Relaxed structures: Ba3P2O2Se6

Biaxial strain was applied to Ba3P2O2Se6 in the (0001) plane. Positive strain is tensile. Indices refer to the conventional cell of the ordered crystal (P-3m1). The atoms and the rest of the lattice relaxed, so that the only stress is the imposed one.

Ba3P2O2Se6 (P-3m1), -1.5% biaxial strain in the (0001) plane, relaxed in r2SCAN:
{"group": "P-3m1", "cell": {"a": 7.167, "c": 8.044}, "sites": [["Ba", "1a", 0, 0, 0], ["Ba", "2d", "1/3", "2/3", 0.3348], ["O", "2d", "1/3", "2/3", 0.0062], ["P", "2d", "1/3", "2/3", 0.8177], ["Se", "6i", 0.1724, 0.3448, 0.7008]]}

Ba3P2O2Se6 (P-3m1), -1.5% biaxial strain in the (0001) plane, relaxed in PBEsol:
{"group": "P-3m1", "cell": {"a": 7.016, "c": 7.966}, "sites": [["Ba", "1a", 0, 0, 0], ["Ba", "2d", "1/3", "2/3", 0.3368], ["O", "2d", "1/3", "2/3", 0.0074], ["P", "2d", "1/3", "2/3", 0.8159], ["Se", "6i", 0.1694, 0.3387, 0.6955]]}

Ba3P2O2Se6 (P-3m1), -0.75% biaxial strain in the (0001) plane, relaxed in r2SCAN:
{"group": "P-3m1", "cell": {"a": 7.221, "c": 8.013}, "sites": [["Ba", "1a", 0, 0, 0], ["Ba", "2d", "1/3", "2/3", 0.3355], ["O", "2d", "1/3", "2/3", 0.0074], ["P", "2d", "1/3", "2/3", 0.8183], ["Se", "6i", 0.1733, 0.3466, 0.7014]]}

Ba3P2O2Se6 (P-3m1), -0.75% biaxial strain in the (0001) plane, relaxed in PBEsol:
{"group": "P-3m1", "cell": {"a": 7.069, "c": 7.937}, "sites": [["Ba", "1a", 0, 0, 0], ["Ba", "2d", "1/3", "2/3", 0.3371], ["O", "2d", "1/3", "2/3", 0.0084], ["P", "2d", "1/3", "2/3", 0.8163], ["Se", "6i", 0.1703, 0.3405, 0.696]]}

Ba3P2O2Se6 (P-3m1), +0.75% biaxial strain in the (0001) plane, relaxed in r2SCAN:
{"group": "P-3m1", "cell": {"a": 7.33, "c": 7.954}, "sites": [["Ba", "1a", 0, 0, 0], ["Ba", "2d", "1/3", "2/3", 0.337], ["O", "2d", "1/3", "2/3", 0.0098], ["P", "2d", "1/3", "2/3", 0.8195], ["Se", "6i", 0.1751, 0.3502, 0.7026]]}

Ba3P2O2Se6 (P-3m1), +0.75% biaxial strain in the (0001) plane, relaxed in PBEsol:
{"group": "P-3m1", "cell": {"a": 7.176, "c": 7.883}, "sites": [["Ba", "1a", 0, 0, 0], ["Ba", "2d", "1/3", "2/3", 0.3381], ["O", "2d", "1/3", "2/3", 0.0106], ["P", "2d", "1/3", "2/3", 0.8173], ["Se", "6i", 0.1721, 0.3442, 0.6971]]}

Ba3P2O2Se6 (P-3m1), +1.5% biaxial strain in the (0001) plane, relaxed in r2SCAN:
{"group": "P-3m1", "cell": {"a": 7.385, "c": 7.927}, "sites": [["Ba", "1a", 0, 0, 0], ["Ba", "2d", "1/3", "2/3", 0.3378], ["O", "2d", "1/3", "2/3", 0.0111], ["P", "2d", "1/3", "2/3", 0.8202], ["Se", "6i", 0.176, 0.3519, 0.7034]]}

Ba3P2O2Se6 (P-3m1), +1.5% biaxial strain in the (0001) plane, relaxed in PBEsol:
{"group": "P-3m1", "cell": {"a": 7.23, "c": 7.857}, "sites": [["Ba", "1a", 0, 0, 0], ["Ba", "2d", "1/3", "2/3", 0.3388], ["O", "2d", "1/3", "2/3", 0.0117], ["P", "2d", "1/3", "2/3", 0.8179], ["Se", "6i", 0.173, 0.346, 0.6978]]}

Ba3P2O2Se6 (P-3m1), +1.5% biaxial strain in the (0001) plane, other dimensions held, relaxed in r2SCAN:
{"group": "P-3m1", "cell": {"a": 7.385, "c": 7.984}, "sites": [["Ba", "1a", 0, 0, 0], ["Ba", "2d", "1/3", "2/3", 0.3366], ["O", "2d", "1/3", "2/3", 0.0101], ["P", "2d", "1/3", "2/3", 0.8204], ["Se", "6i", 0.1759, 0.3519, 0.7041]]}

Ba3P2O2Se6 (P-3m1), +1.5% biaxial strain in the (0001) plane, other dimensions held, relaxed in PBEsol:
{"group": "P-3m1", "cell": {"a": 7.23, "c": 7.91}, "sites": [["Ba", "1a", 0, 0, 0], ["Ba", "2d", "1/3", "2/3", 0.3378], ["O", "2d", "1/3", "2/3", 0.0108], ["P", "2d", "1/3", "2/3", 0.8181], ["Se", "6i", 0.173, 0.346, 0.6985]]}
